Relaxed structures from a DFT study of Cu(hfac)(vtms) adsorbed on Al-terminated θ-CuAl2(001) precovered with 15.9 Al per nm²

They can include metastable forms and reference structures, such as a clean host or a free molecule. Learned potentials proposed many of the starting structures, and made any amorphous part.

A slab (Al109C10Cu31F6H13O2Si), relaxed in rev-vdW-DF2 with the first 60 atoms held:
172
Lattice="13.5152 0 0 0 13.5152 0 0 0 30" pbc="T T F"
Al 2.275 0.068 6
Al 5.474 0.428 6
Al 13.447 2.275 6
Al 3.131 2.635 6
Al 7.681 2.771 6
Al 10.88 3.131 6
Al 5.338 4.978 6
Al 8.537 5.338 6
Al 13.087 5.474 6
Al 2.771 5.834 6
Al 10.744 7.681 6
Al 0.428 8.041 6
Al 4.978 8.177 6
Al 8.177 8.537 6
Al 2.635 10.384 6
Al 5.834 10.744 6
Al 10.384 10.88 6
Al 0.068 11.24 6
Al 8.041 13.087 6
Al 11.24 13.447 6
Cu 0 0 7.218
Cu 9.461 1.352 7.218
Cu 5.406 2.703 7.218
Cu 1.352 4.055 7.218
Cu 10.812 5.406 7.218
Cu 6.758 6.758 7.218
Cu 2.703 8.109 7.218
Cu 12.164 9.461 7.218
Cu 8.109 10.812 7.218
Cu 4.055 12.164 7.218
Al 3.987 0.924 8.435
Al 7.186 1.284 8.435
Al 11.736 1.419 8.435
Al 1.419 1.779 8.435
Al 9.393 3.627 8.435
Al 12.591 3.987 8.435
Al 3.627 4.122 8.435
Al 6.826 4.482 8.435
Al 1.284 6.33 8.435
Al 4.482 6.69 8.435
Al 9.033 6.826 8.435
Al 12.232 7.186 8.435
Al 6.69 9.033 8.435
Al 9.889 9.393 8.435
Al 0.924 9.529 8.435
Al 4.122 9.889 8.435
Al 12.096 11.736 8.435
Al 1.779 12.096 8.435
Al 6.33 12.232 8.435
Al 9.529 12.591 8.435
Cu 0 0 9.653
Cu 9.461 1.352 9.653
Cu 5.406 2.703 9.653
Cu 1.352 4.055 9.653
Cu 10.812 5.406 9.653
Cu 6.758 6.758 9.653
Cu 2.703 8.109 9.653
Cu 12.164 9.461 9.653
Cu 8.109 10.812 9.653
Cu 4.055 12.164 9.653
Al 2.296 0.084 10.85
Al 5.473 0.446 10.849
Al 0.002 2.26 10.838
Al 7.692 2.803 10.781
Al 10.95 3.104 10.764
Al 5.325 4.967 10.815
Al 13.078 5.478 10.794
Al 2.768 5.825 10.795
Al 0.382 8.021 10.8
Al 4.966 8.204 10.784
Al 8.216 8.513 10.832
Al 2.64 10.402 10.818
Al 5.824 10.733 10.798
Al 0.053 11.25 10.807
Al 8.086 13.089 10.831
Al 11.236 13.384 10.798
Al 3.133 2.634 10.864
Al 8.545 5.386 10.854
Al 10.728 7.673 10.853
Al 10.365 10.839 10.875
Cu 9.527 1.316 12.101
Cu 5.399 2.698 12.147
Cu 10.78 5.382 12.119
Cu 6.762 6.743 12.139
Cu 2.649 8.134 12.124
Cu 12.122 9.441 12.127
Cu 8.106 10.802 12.129
Cu 4.083 12.14 12.149
Cu 0.04 13.491 12.134
Cu 1.382 4.077 12.154
Al 9.308 3.615 12.939
Al 4.365 6.583 12.927
Al 0.921 9.699 12.943
Al 11.799 1.449 13.026
Al 12.595 3.96 13.01
Al 6.579 9.037 13.009
Al 6.413 12.399 12.974
Al 7.314 1.352 13.143
Al 1.133 6.403 13.056
Al 11.988 11.767 13.115
Al 1.485 1.816 13.195
Al 6.815 4.501 13.175
Al 12.043 7.149 13.228
Al 3.941 0.917 13.288
Al 3.605 4.04 13.344
Al 9.824 9.34 13.287
Al 4.022 9.843 13.266
Al 1.89 12.185 13.28
Al 9.482 12.584 13.29
Al 9.037 6.795 13.399
Al 13.508 0.021 14.687
Al 5.583 2.63 14.745
Al 6.476 6.83 14.725
Al 12.228 9.438 14.708
Al 7.807 10.771 14.725
Al 9.746 1.397 14.819
Al 1.179 4.245 14.839
Al 10.796 4.99 14.842
Al 4.441 12.086 14.766
Al 2.348 8.216 14.876
Al 8.172 3.428 15.343
Al 12.181 2.705 15.386
Al 3.773 6.061 15.431
Al 0.889 10.612 15.443
Al 6.678 0.047 15.487
Al 13.511 6.738 15.52
Al 5.623 9.331 15.534
Al 10.878 7.446 15.948
Al 10.038 10.071 16.03
Al 11.869 12.01 16.104
Al 2.225 12.742 16.111
Al 9.096 12.668 16.075
Al 1.483 1.847 16.16
Al 3.553 3.561 16.196
Al 8.614 5.917 16.204
Al 4.241 0.906 16.275
Al 6.065 4.748 16.44
Al 7.989 8.475 16.428
Al 3.352 10.219 16.454
O 12.34 2.073 17.069
Cu 10.53 0.767 17.207
C 0.081 1.944 17.748
O 12.058 12.728 17.768
F 0.115 4.331 17.986
H 8.574 2.362 18.258
H 10.281 3.092 18.332
C 9.626 2.238 18.537
C 13.138 13.05 18.516
H 6.916 0.369 18.6
C 0.273 0.719 18.551
C 0.251 3.157 18.656
H 8.767 11.424 18.686
F 0.066 10.734 18.83
H 1.097 0.782 19.265
C 10.035 1.167 19.291
F 1.475 3.172 19.253
C 0.007 11.939 19.468
C 7.089 0.427 19.688
H 11.073 1.197 19.657
F 12.839 3.194 19.661
H 10.227 11.412 19.706
C 9.158 11.668 19.687
H 6.839 1.448 20.017
F 1.203 12.136 20.067
Si 8.85 13.467 20.133
H 6.376 13.252 20.166
H 8.637 11.018 20.409
F 12.595 11.795 20.461
C 9.171 0.19 21.971
H 10.205 13.429 22.226
H 9.015 1.236 22.275
H 8.497 13.072 22.567

A slab (Al109C10Cu31F6H13O2Si), relaxed in rev-vdW-DF2 with the first 60 atoms held:
172
Lattice="13.5152 0 0 0 13.5152 0 0 0 30" pbc="T T F"
Al 2.275 0.068 6
Al 5.474 0.428 6
Al 13.447 2.275 6
Al 3.131 2.635 6
Al 7.681 2.771 6
Al 10.88 3.131 6
Al 5.338 4.978 6
Al 8.537 5.338 6
Al 13.087 5.474 6
Al 2.771 5.834 6
Al 10.744 7.681 6
Al 0.428 8.041 6
Al 4.978 8.177 6
Al 8.177 8.537 6
Al 2.635 10.384 6
Al 5.834 10.744 6
Al 10.384 10.88 6
Al 0.068 11.24 6
Al 8.041 13.087 6
Al 11.24 13.447 6
Cu 0 0 7.218
Cu 9.461 1.352 7.218
Cu 5.406 2.703 7.218
Cu 1.352 4.055 7.218
Cu 10.812 5.406 7.218
Cu 6.758 6.758 7.218
Cu 2.703 8.109 7.218
Cu 12.164 9.461 7.218
Cu 8.109 10.812 7.218
Cu 4.055 12.164 7.218
Al 3.987 0.924 8.435
Al 7.186 1.284 8.435
Al 11.736 1.419 8.435
Al 1.419 1.779 8.435
Al 9.393 3.627 8.435
Al 12.591 3.987 8.435
Al 3.627 4.122 8.435
Al 6.826 4.482 8.435
Al 1.284 6.33 8.435
Al 4.482 6.69 8.435
Al 9.033 6.826 8.435
Al 12.232 7.186 8.435
Al 6.69 9.033 8.435
Al 9.889 9.393 8.435
Al 0.924 9.529 8.435
Al 4.122 9.889 8.435
Al 12.096 11.736 8.435
Al 1.779 12.096 8.435
Al 6.33 12.232 8.435
Al 9.529 12.591 8.435
Cu 0 0 9.653
Cu 9.461 1.352 9.653
Cu 5.406 2.703 9.653
Cu 1.352 4.055 9.653
Cu 10.812 5.406 9.653
Cu 6.758 6.758 9.653
Cu 2.703 8.109 9.653
Cu 12.164 9.461 9.653
Cu 8.109 10.812 9.653
Cu 4.055 12.164 9.653
Al 5.469 0.442 10.842
Al 0.016 2.243 10.847
Al 7.712 2.807 10.797
Al 10.924 3.094 10.774
Al 5.317 4.985 10.824
Al 13.077 5.504 10.781
Al 2.777 5.837 10.814
Al 10.722 7.683 10.833
Al 0.391 8.055 10.799
Al 4.947 8.164 10.828
Al 8.208 8.514 10.832
Al 2.65 10.392 10.83
Al 5.815 10.725 10.792
Al 0.103 11.249 10.771
Al 8.069 13.099 10.831
Al 11.228 13.4 10.774
Al 2.307 0.082 10.863
Al 3.13 2.627 10.857
Al 8.545 5.372 10.869
Al 10.354 10.851 10.859
Cu 9.525 1.321 12.12
Cu 5.421 2.714 12.092
Cu 1.351 4.096 12.103
Cu 10.79 5.381 12.11
Cu 6.725 6.749 12.145
Cu 12.093 9.464 12.13
Cu 8.111 10.835 12.146
Cu 0.091 13.508 12.142
Cu 2.643 8.136 12.152
Cu 4.08 12.134 12.17
Al 6.54 9.079 12.936
Al 12.567 3.882 12.956
Al 1.079 6.42 13.011
Al 0.905 9.734 12.953
Al 12.004 11.805 12.952
Al 6.399 12.424 13.001
Al 11.793 1.375 13.066
Al 9.413 3.592 13.114
Al 6.899 4.477 13.117
Al 4.33 6.645 13.134
Al 3.952 0.953 13.203
Al 7.324 1.385 13.151
Al 3.587 4.118 13.191
Al 12.038 7.21 13.183
Al 1.457 1.861 13.267
Al 9.057 6.765 13.314
Al 9.782 9.35 13.307
Al 3.964 9.874 13.322
Al 1.885 12.213 13.336
Al 9.456 12.627 13.37
Al 5.502 2.716 14.64
Al 1.098 4.34 14.749
Al 6.567 6.842 14.69
Al 12.168 9.562 14.718
Al 0.024 0.052 14.815
Al 7.785 10.788 14.757
Al 4.392 12.184 14.807
Al 11.039 5.069 14.859
Al 2.285 8.147 14.861
Al 9.897 1.37 15.011
Al 12.319 2.702 15.429
Al 8.051 3.183 15.439
Al 5.635 9.346 15.421
Al 6.583 0.208 15.482
Al 13.406 6.795 15.488
Al 0.837 10.701 15.462
Al 11.416 12.279 15.492
Al 10.68 7.591 15.773
Al 3.451 3.803 15.907
Al 8.692 5.813 15.933
Al 4.05 6.485 15.961
Al 1.354 1.994 16.127
Al 4.109 1.093 16.161
Al 9.965 10.174 16.163
Al 3.327 10.221 16.334
Al 8.906 12.734 16.285
Al 2.191 12.812 16.289
Al 6.125 4.739 16.42
Al 7.983 8.426 16.507
O 4.694 6.778 17.664
Cu 4.787 8.892 17.834
H 6.407 11.749 17.88
O 7.183 8.352 18.135
C 5.513 5.74 18.225
F 3.446 4.539 18.619
C 6.732 11.644 18.928
C 6.697 6.152 19.005
C 7.409 7.295 18.957
H 7.392 10.766 18.994
H 3.807 13.178 18.951
C 4.655 4.873 19.153
H 7.316 12.541 19.193
F 9.696 7.882 19.267
H 3.095 10.27 19.33
F 5.29 3.709 19.464
C 4.135 10.018 19.586
H 7.038 5.41 19.73
C 8.545 7.542 19.921
H 3.583 7.949 19.923
C 4.372 8.705 19.924
C 4.184 13.02 19.976
Si 5.253 11.479 20.067
H 4.757 0.402 20.258
F 4.364 5.485 20.339
H 5.322 8.391 20.367
H 3.313 12.951 20.646
F 8.83 6.482 20.707
F 8.26 8.594 20.746
C 5.841 11.178 21.825
H 6.449 10.264 21.89
H 6.464 12.018 22.169
H 4.994 11.076 22.52

A slab (Al109C10Cu31F6H13O2Si), relaxed in rev-vdW-DF2 with the first 60 atoms held:
172
Lattice="13.5152 0 0 0 13.5152 0 0 0 30" pbc="T T F"
Al 2.275 0.068 6
Al 5.474 0.428 6
Al 13.447 2.275 6
Al 3.131 2.635 6
Al 7.681 2.771 6
Al 10.88 3.131 6
Al 5.338 4.978 6
Al 8.537 5.338 6
Al 13.087 5.474 6
Al 2.771 5.834 6
Al 10.744 7.681 6
Al 0.428 8.041 6
Al 4.978 8.177 6
Al 8.177 8.537 6
Al 2.635 10.384 6
Al 5.834 10.744 6
Al 10.384 10.88 6
Al 0.068 11.24 6
Al 8.041 13.087 6
Al 11.24 13.447 6
Cu 0 0 7.218
Cu 9.461 1.352 7.218
Cu 5.406 2.703 7.218
Cu 1.352 4.055 7.218
Cu 10.812 5.406 7.218
Cu 6.758 6.758 7.218
Cu 2.703 8.109 7.218
Cu 12.164 9.461 7.218
Cu 8.109 10.812 7.218
Cu 4.055 12.164 7.218
Al 3.987 0.924 8.435
Al 7.186 1.284 8.435
Al 11.736 1.419 8.435
Al 1.419 1.779 8.435
Al 9.393 3.627 8.435
Al 12.591 3.987 8.435
Al 3.627 4.122 8.435
Al 6.826 4.482 8.435
Al 1.284 6.33 8.435
Al 4.482 6.69 8.435
Al 9.033 6.826 8.435
Al 12.232 7.186 8.435
Al 6.69 9.033 8.435
Al 9.889 9.393 8.435
Al 0.924 9.529 8.435
Al 4.122 9.889 8.435
Al 12.096 11.736 8.435
Al 1.779 12.096 8.435
Al 6.33 12.232 8.435
Al 9.529 12.591 8.435
Cu 0 0 9.653
Cu 9.461 1.352 9.653
Cu 5.406 2.703 9.653
Cu 1.352 4.055 9.653
Cu 10.812 5.406 9.653
Cu 6.758 6.758 9.653
Cu 2.703 8.109 9.653
Cu 12.164 9.461 9.653
Cu 8.109 10.812 9.653
Cu 4.055 12.164 9.653
Al 7.673 2.753 10.79
Al 10.949 3.097 10.781
Al 5.329 4.964 10.839
Al 8.506 5.308 10.78
Al 13.086 5.482 10.804
Al 2.789 5.815 10.774
Al 10.743 7.668 10.847
Al 0.395 8.028 10.805
Al 4.971 8.207 10.795
Al 8.185 8.529 10.812
Al 2.631 10.405 10.814
Al 5.824 10.741 10.796
Al 10.381 10.905 10.793
Al 0.089 11.241 10.787
Al 8.046 13.109 10.827
Al 11.244 13.432 10.787
Al 2.288 0.091 10.852
Al 5.442 0.462 10.857
Al 0.019 2.253 10.863
Al 3.136 2.63 10.872
Cu 9.513 1.291 12.133
Cu 1.378 4.062 12.119
Cu 10.791 5.403 12.13
Cu 6.704 6.741 12.13
Cu 2.67 8.162 12.11
Cu 8.103 10.873 12.128
Cu 4.038 12.145 12.146
Cu 0.036 13.507 12.127
Cu 5.409 2.722 12.167
Cu 12.113 9.412 12.151
Al 9.263 3.612 12.915
Al 11.786 1.449 13.041
Al 12.595 3.962 13.033
Al 1.239 6.379 13.039
Al 4.333 6.597 12.962
Al 6.664 9.049 13.035
Al 0.897 9.664 12.971
Al 11.995 11.761 12.957
Al 6.359 12.415 12.958
Al 8.997 6.799 13.099
Al 9.803 9.381 13.081
Al 7.308 1.371 13.168
Al 12.181 7.136 13.241
Al 4.125 9.848 13.194
Al 3.915 0.937 13.263
Al 1.428 1.819 13.298
Al 3.586 4.03 13.315
Al 6.781 4.546 13.26
Al 1.826 12.175 13.28
Al 9.458 12.594 13.381
Al 13.458 0.007 14.773
Al 5.561 2.627 14.776
Al 1.199 4.223 14.804
Al 10.707 4.967 14.774
Al 6.355 6.84 14.827
Al 2.475 8.3 14.846
Al 12.033 9.556 14.813
Al 7.745 10.919 14.828
Al 4.335 12.108 14.75
Al 9.799 1.407 14.925
Al 8.561 8.347 15.226
Al 6.592 0.07 15.434
Al 12.227 2.731 15.425
Al 8.228 3.463 15.37
Al 3.606 5.94 15.431
Al 0.842 10.657 15.404
Al 0.335 6.701 15.529
Al 5.616 9.37 15.501
Al 11.358 12.206 15.488
Al 11.224 7.273 15.964
Al 1.171 1.9 16.203
Al 3.432 3.438 16.24
Al 2.134 12.797 16.248
Al 4.22 0.868 16.302
Al 6.038 4.734 16.428
Al 8.595 5.925 16.36
Al 8.917 12.821 16.378
Al 9.878 10.242 16.459
Al 3.34 10.275 16.511
O 10.903 7.092 17.754
C 9.613 6.591 18.142
H 13.448 10.535 18.085
O 9.885 9.677 18.218
H 0.669 8.215 18.331
F 10.592 4.437 18.463
Cu 11.687 8.777 18.462
F 7.285 10.705 18.613
C 8.741 7.593 18.785
C 8.866 8.937 18.781
H 11.998 13.003 18.894
C 13.152 10.013 19.013
C 9.864 5.409 19.069
C 0.049 8.679 19.106
H 7.877 7.191 19.317
H 10.562 12.065 19.382
F 8.693 4.846 19.479
C 7.859 9.817 19.48
C 11.515 12.483 19.739
H 0.009 8.137 20.059
F 6.857 9.119 20.057
F 10.55 5.758 20.196
H 1.23 12.479 20.276
Si 12.638 11.151 20.431
F 8.449 10.567 20.452
H 11.285 13.241 20.504
C 0.71 11.929 21.076
H 10.864 9.676 21.402
H 1.402 11.166 21.464
C 11.793 10.139 21.768
H 0.496 12.64 21.889
H 12.448 9.34 22.149
H 11.525 10.779 22.623

A slab (Al109C10Cu31F6H13O2Si, net moment 0.4 μB), relaxed in rev-vdW-DF2 with the first 60 atoms held:
172
Lattice="13.5152 0 0 0 13.5152 0 0 0 30" pbc="T T F"
Al 2.275 0.068 6
Al 5.474 0.428 6
Al 13.447 2.275 6
Al 3.131 2.635 6
Al 7.681 2.771 6
Al 10.88 3.131 6
Al 5.338 4.978 6
Al 8.537 5.338 6
Al 13.087 5.474 6
Al 2.771 5.834 6
Al 10.744 7.681 6
Al 0.428 8.041 6
Al 4.978 8.177 6
Al 8.177 8.537 6
Al 2.635 10.384 6
Al 5.834 10.744 6
Al 10.384 10.88 6
Al 0.068 11.24 6
Al 8.041 13.087 6
Al 11.24 13.447 6
Cu 0 0 7.218
Cu 9.461 1.352 7.218
Cu 5.406 2.703 7.218
Cu 1.352 4.055 7.218
Cu 10.812 5.406 7.218
Cu 6.758 6.758 7.218
Cu 2.703 8.109 7.218
Cu 12.164 9.461 7.218
Cu 8.109 10.812 7.218
Cu 4.055 12.164 7.218
Al 3.987 0.924 8.435
Al 7.186 1.284 8.435
Al 11.736 1.419 8.435
Al 1.419 1.779 8.435
Al 9.393 3.627 8.435
Al 12.591 3.987 8.435
Al 3.627 4.122 8.435
Al 6.826 4.482 8.435
Al 1.284 6.33 8.435
Al 4.482 6.69 8.435
Al 9.033 6.826 8.435
Al 12.232 7.186 8.435
Al 6.69 9.033 8.435
Al 9.889 9.393 8.435
Al 0.924 9.529 8.435
Al 4.122 9.889 8.435
Al 12.096 11.736 8.435
Al 1.779 12.096 8.435
Al 6.33 12.232 8.435
Al 9.529 12.591 8.435
Cu 0 0 9.653
Cu 9.461 1.352 9.653
Cu 5.406 2.703 9.653
Cu 1.352 4.055 9.653
Cu 10.812 5.406 9.653
Cu 6.758 6.758 9.653
Cu 2.703 8.109 9.653
Cu 12.164 9.461 9.653
Cu 8.109 10.812 9.653
Cu 4.055 12.164 9.653
Al 5.442 0.456 10.845
Al 3.115 2.608 10.812
Al 7.708 2.795 10.788
Al 10.929 3.101 10.774
Al 5.308 4.98 10.799
Al 8.552 5.375 10.844
Al 13.071 5.496 10.792
Al 2.743 5.836 10.805
Al 0.391 8.046 10.817
Al 4.976 8.212 10.792
Al 5.835 10.734 10.824
Al 0.12 11.234 10.773
Al 8.056 13.1 10.805
Al 11.235 13.385 10.779
Al 2.297 0.064 10.867
Al 13.512 2.251 10.854
Al 10.721 7.681 10.867
Al 8.198 8.521 10.856
Al 2.663 10.399 10.857
Al 10.368 10.832 10.86
Cu 0.07 0.017 12.117
Cu 9.488 1.273 12.108
Cu 5.399 2.726 12.113
Cu 1.323 4.066 12.113
Cu 10.78 5.399 12.118
Cu 6.716 6.731 12.14
Cu 2.617 8.14 12.142
Cu 12.135 9.426 12.136
Cu 8.127 10.835 12.156
Cu 4.091 12.145 12.154
Al 6.442 12.47 12.935
Al 11.742 1.384 13.034
Al 9.425 3.549 13.037
Al 12.567 3.935 13.026
Al 1.084 6.374 13.045
Al 4.347 6.673 12.977
Al 12.104 11.768 12.961
Al 3.563 4.115 13.077
Al 6.944 4.468 13.073
Al 6.667 9.016 13.09
Al 0.937 9.725 13.07
Al 7.298 1.473 13.197
Al 1.519 1.817 13.23
Al 4.002 0.943 13.315
Al 12.026 7.177 13.282
Al 9.793 9.335 13.3
Al 4.074 9.828 13.264
Al 1.884 12.255 13.327
Al 9.552 12.558 13.32
Al 8.982 6.759 13.357
Al 5.417 2.922 14.694
Al 12.182 9.483 14.733
Al 4.525 12.095 14.744
Al 13.498 0.223 14.842
Al 1.262 4.197 14.821
Al 10.846 5.114 14.835
Al 6.362 6.668 14.788
Al 2.469 7.998 14.838
Al 7.769 10.929 14.809
Al 9.683 1.253 15
Al 12.006 2.693 15.339
Al 3.768 5.602 15.318
Al 6.893 0.045 15.431
Al 8.102 3.363 15.369
Al 0.031 6.678 15.539
Al 0.647 10.988 15.491
Al 11.456 12.22 15.453
Al 8.218 8.385 15.566
Al 5.639 9.31 15.593
Al 4.56 0.952 16.133
Al 3.215 10.228 16.12
Al 2.304 12.968 16.101
Al 8.65 5.867 16.238
Al 11.002 7.46 16.191
Al 10.056 10.078 16.263
Al 9.072 12.607 16.579
Al 0.768 2.214 16.699
Al 6.065 4.697 16.682
Al 3.23 3.541 16.951
Cu 2.794 1.206 17.675
O 13.5 2.881 18.208
H 6.43 1.695 18.416
F 10.831 3.545 18.438
O 2.586 4.436 18.397
F 3.164 7.122 18.371
H 5.144 12.34 18.353
C 13.14 3.941 18.869
C 1.736 5.29 18.888
C 0.377 5.089 19.128
C 11.728 3.831 19.425
C 2.39 6.583 19.354
C 6.364 1.689 19.516
C 5.125 12.356 19.454
C 2.109 0.624 19.592
H 13.371 5.898 19.635
H 2.112 13.045 19.576
H 1.131 1.092 19.737
C 3.293 1.341 19.735
F 1.5 7.529 19.732
H 6.222 2.73 19.849
H 4.296 11.71 19.787
H 6.061 11.895 19.809
H 7.336 1.344 19.905
H 3.18 2.413 19.956
F 11.303 4.959 20.038
Si 4.977 0.585 20.139
F 11.642 2.817 20.328
F 3.216 6.353 20.412
C 5.056 0.523 22.021
H 6.022 0.116 22.356
H 4.258 13.4 22.429
H 4.943 1.526 22.459
